Relaxed structures from a DFT study of a regular O atom near the interface of amorphous Al2O3 on amorphous InGaZnO4

They can include metastable forms and reference structures, such as a clean host or a free molecule. Learned potentials proposed many of the starting structures, and made any amorphous part.

A reaction's end (Al52Ga20HIn20O158Zn20, charge +1), relaxed in HSE06:
271
Lattice="11 0 0 0 11 0 0 0 25.6374" pbc="T T T"
H 9.334 6.698 0.1
Ga 8.339 3.831 0.228
O 7.562 9.514 0.243
O 0.191 9.828 0.171
In 2.64 3.948 0.499
Zn 6.803 0.244 0.575
O 5.745 7.216 0.593
Zn 3.587 0.531 0.682
O 9.1 5.454 0.943
In 3.658 7.582 1.045
O 1.405 7.729 0.972
Ga 5.699 5.328 1.067
O 5.812 3.252 1.152
In 9.354 9.116 1.159
O 3.844 5.457 1.27
In 0.179 6.096 1.357
O 3.022 2.195 1.621
Zn -0.001 2.811 1.58
O 9.076 2.821 1.572
O 3.314 9.755 1.558
O 0.343 0.863 1.667
Zn 1.439 9.692 1.801
O 5.562 0.352 2.106
O 0.974 4.343 2.24
Ga 5.838 2.099 2.537
O 9.716 7.514 2.548
O 8.85 10.504 2.666
O 6.433 5.604 2.833
Zn 8.471 5.806 2.847
O 4.405 7.747 3.068
Ga 10.431 0.285 3.152
Ga 2.931 2.003 3.432
In 4.393 9.921 3.391
Zn 8.843 2.857 3.501
O 1.127 6.663 3.546
O 0.47 9.697 3.501
O 7.184 1.928 3.778
O 4.663 2.676 3.871
Zn 5.064 4.706 4.005
Ga 1.407 4.806 4
Ga 10.823 7.934 3.968
O 2.974 0.308 4.08
O 9.242 4.592 4.19
Zn 2.963 7.103 4.225
In 6.118 7.417 4.313
O 6.176 9.492 4.339
O 10.136 1.563 4.387
O 1.769 2.95 4.44
In 7.637 10.942 4.444
O 3.249 5.184 4.556
Zn 1.71 10.131 5.013
O 7.967 7.003 5.08
O 3.053 8.775 5.144
Ga 5.743 2.378 5.515
O 6.226 4.176 5.508
Zn 0.14 2.742 5.662
O 10.761 8.047 5.747
O 0.838 4.832 5.84
O 8.974 10.172 5.843
In 8.261 5.062 5.923
O 6.705 0.947 6.096
O 5.148 6.812 6.102
In 2.788 3.952 6.328
O 4.154 2.257 6.553
Zn 0.341 6.452 6.734
In 8.792 8.237 6.7
O 1.023 10.664 6.763
In 3.972 8.253 6.948
Zn 2.789 0.858 7.103
O 9.762 2.478 7.141
In 9.977 0.372 7.193
O 1.499 2.481 7.195
O 4.253 10.341 7.344
Zn 5.654 5.359 7.387
O 9.459 6.258 7.369
O 1.862 7.548 7.599
O 7.468 4.442 7.76
O 7.071 8.802 7.827
Ga 0.955 9.148 7.847
In 6.421 10.823 7.805
O 3.987 4.458 7.947
In 8.054 2.571 8.532
Ga 4.376 2.697 8.526
O 10.223 8.926 8.452
O 8.386 0.379 8.561
O 6.05 1.911 8.668
In 0.245 3.036 8.79
Zn 8.566 5.537 9
O 3.325 1.137 9.087
O 4.251 8.276 9.059
Ga 3.907 10.166 9.231
O 10.906 0.978 9.32
O 5.933 6.059 9.296
O 2.009 9.693 9.335
O 9.46 3.837 9.631
Zn 2.28 7.536 9.586
In 6.33 8.107 9.647
O 5.663 10.405 9.912
Zn 1.632 0.482 10.002
O 1.629 3.915 10.017
Ga 10.003 7.973 10.07
O 8.341 7.099 10.198
O 4.476 3.41 10.362
Ga 4.706 5.266 10.389
O 0.478 6.954 10.396
In 9.349 0.258 10.542
Zn 6.012 1.383 10.581
O 7.934 1.792 10.712
O 3.206 6.379 10.793
Ga 2.821 3.016 11.174
O 9.752 9.38 11.29
O 2.078 1.404 11.598
In 1.195 5.357 11.621
In 9.145 3.119 11.702
O 3.407 9.336 11.833
O 5.413 5.909 12.047
Zn 7.5 6.389 11.973
Ga 4.224 7.497 11.996
O 5.918 8.434 11.98
O 5.19 1.228 12.284
O 10.948 3.715 12.293
Zn 5.046 10.316 12.315
O 10.085 1.04 12.485
O 2.804 4.209 12.54
O 8.08 4.67 12.471
Ga 0.889 1.245 12.966
Ga 9.803 8.924 13.092
O 8.296 7.792 13.244
Ga 2.291 9.119 13.309
Zn 4.329 4.861 13.445
O 0.541 8.285 13.423
O 3.241 7.36 13.518
Ga 5.942 2.026 13.712
O 0.595 5.629 13.654
O 7.804 2.212 13.785
Ga 6.679 8.458 13.804
O 1.503 10.756 13.861
O 5.864 3.827 14.037
Al 0.048 4.019 14.093
Al 7.719 4.099 14.096
O 6.254 10.21 14.072
O 0.828 2.426 14.326
O 9.5 10 14.549
Al 0.638 7.001 14.659
In 9.284 1.104 14.789
O 9.408 3.859 14.855
O 7.43 5.604 15.073
O 3.069 9.244 15.103
O 5.713 7.621 15.234
O 4.101 5.702 15.342
Al 3.615 7.518 15.326
O 5.321 1.463 15.397
O 10.178 7.273 15.592
Al 1.897 10.454 15.614
Al 6.177 10.94 15.68
O 3.041 3.393 15.795
Al 5.793 5.715 15.847
O 1.954 6.782 15.764
O 0.658 4.261 16.023
Al 9.798 9.014 16.02
Al 1.363 2.515 16.062
Al 2.434 5.046 16.069
Al 8.624 6.517 16.054
O 7.821 0.325 16.223
O 2.2 1.001 16.297
O 8.161 8.279 16.338
Al 4.572 2.776 16.407
O 0.427 9.695 16.362
O 10.477 1.891 16.464
Al 9.777 3.591 16.669
O 5.71 4.125 16.794
O 5.509 9.762 16.792
Al 6.489 8.232 16.933
O 8.046 2.841 17.234
O 8.917 5.175 17.203
O 3.934 7.677 17.277
O 6.637 6.408 17.376
Al 7.257 4.359 17.619
O 2.691 10.182 17.699
Al 7.878 1.183 17.769
O 2.488 5.21 17.84
Al 4.15 9.327 17.818
O 4.25 1.95 17.919
O 1.502 2.592 18.047
Al 2.599 1.063 18.133
Al 0.951 9.604 18.073
Al 2.692 6.884 18.298
O 10.302 3.537 18.493
O 1.345 7.965 18.547
O 6.455 0.562 18.623
Al 1.133 4.315 18.645
O 10.17 9.115 18.567
Al 10.862 1.813 18.654
O 6.718 8.511 18.708
O 0.833 0.225 18.834
O 9.297 0.851 18.76
O 0.106 5.764 18.903
Al 7.193 6.805 19.147
Al 9.442 5.071 19.213
O 7.456 4.765 19.331
O 8.928 6.853 19.337
Al 10.676 7.46 19.272
Al 5.083 1.529 19.451
O 4.524 9.371 19.599
Al 9.465 10.332 19.641
Al 6.354 9.997 19.757
O 3.304 0.898 19.877
O 3.441 6.752 19.905
O 1.868 4.255 20.34
O 5.932 6.407 20.34
O 5.969 2.824 20.415
O 0.439 1.937 20.465
O 7.967 10.199 20.47
Al 0.951 0.216 20.719
Al 4.826 7.789 20.677
Al 6.134 4.64 20.765
O 2.027 9.762 20.845
O 5.547 0.379 20.86
O 9.767 4.716 20.945
Al 3.72 10.473 20.916
Al 2.944 5.495 21.029
O 0.085 7.495 21.001
O 10.413 10.401 21.081
O 6.169 8.815 21.42
Al 1.295 3.025 21.483
O 4.356 4.575 21.605
Al 1.648 8.167 21.739
Al 6.587 1.7 21.768
Al 0.052 5.794 21.805
O 3.607 8.267 21.955
O 1.824 6.306 22.127
Al 7.557 9.655 22.089
O 8.252 2.367 22.217
O 7.168 4.861 22.282
Al 8.848 4.196 22.368
O 0.983 0.442 22.548
O 2.668 2.454 22.523
O 0.463 4.024 22.648
O 3.835 10.935 22.716
Al 4.128 3.379 22.89
O 9.027 9.119 22.945
Al 10.572 10.249 22.856
O 7.001 0.154 22.963
O 5.603 2.426 23.084
O 9.786 5.983 23.076
Al 2.45 0.842 23.316
O 0.7 8.803 23.298
O 4.978 6.43 23.568
Al 9.203 7.504 23.646
Al 4.215 7.956 23.554
Al 5.342 10.875 23.641
Al 6.536 5.772 23.669
Al 8.655 1.71 23.83
O 7.505 7.213 24.048
O 9.952 0.521 24.153
O 9.315 3.555 24.163
O 5.426 9.172 24.163
Al 0.112 3.92 24.337
O 4.077 3.512 24.657
O 2.96 8.178 24.727
O 2.119 0.426 24.966
Al 5.709 2.659 24.991
Al 1.254 8.55 24.971
O 5.146 0.846 25.113
O 7.479 1.977 25.148
O 6.731 4.671 25.099
Al 6.586 8.267 25.145
O 0.556 2.513 25.289
O 1.007 5.087 25.292
Al 0.395 0.698 25.443
O 9.791 7.542 25.352
